Relaxed crystal structures

Fe2RhPt (I4/mmm), relaxed in r2SCAN:
{"group": "I4/mmm", "cell": {"a": 3.95, "c": 6.937}, "sites": [["Fe", "4d", 0, 0.5, 0.25], ["Rh", "2a", 0, 0, 0], ["Pt", "2b", 0, 0, 0.5]]}

Fe2BeSi (P4/mmm), relaxed in r2SCAN:
{"group": "P4/mmm", "cell": {"a": 2.793, "c": 5.069}, "sites": [["Fe", "2h", 0.5, 0.5, 0.2413], ["Be", "1a", 0, 0, 0], ["Si", "1b", 0, 0, 0.5]]}

Fe2PtCu (P4/mmm), relaxed in r2SCAN:
{"group": "P4/mmm", "cell": {"a": 2.671, "c": 7.264}, "sites": [["Fe", "2h", 0.5, 0.5, 0.2602], ["Pt", "1a", 0, 0, 0], ["Cu", "1b", 0, 0, 0.5]]}

Fe2IrPt (I4/mmm), relaxed in r2SCAN:
{"group": "I4/mmm", "cell": {"a": 3.94, "c": 7.006}, "sites": [["Fe", "4d", 0, 0.5, 0.25], ["Ir", "2a", 0, 0, 0], ["Pt", "2b", 0, 0, 0.5]]}

Fe2IrZn (P4/mmm), relaxed in r2SCAN:
{"group": "P4/mmm", "cell": {"a": 3.019, "c": 5.7}, "sites": [["Fe", "2h", 0.5, 0.5, 0.2567], ["Ir", "1a", 0, 0, 0], ["Zn", "1b", 0, 0, 0.5]]}

Fe2RuIr (I4/mmm), relaxed in r2SCAN:
{"group": "I4/mmm", "cell": {"a": 4.252, "c": 5.839}, "sites": [["Fe", "4d", 0, 0.5, 0.25], ["Ir", "2a", 0, 0, 0], ["Ru", "2b", 0, 0, 0.5]]}

Fe2NiIr (I4/mmm), relaxed in r2SCAN:
{"group": "I4/mmm", "cell": {"a": 3.77, "c": 6.936}, "sites": [["Fe", "4d", 0, 0.5, 0.25], ["Ir", "2a", 0, 0, 0], ["Ni", "2b", 0, 0, 0.5]]}
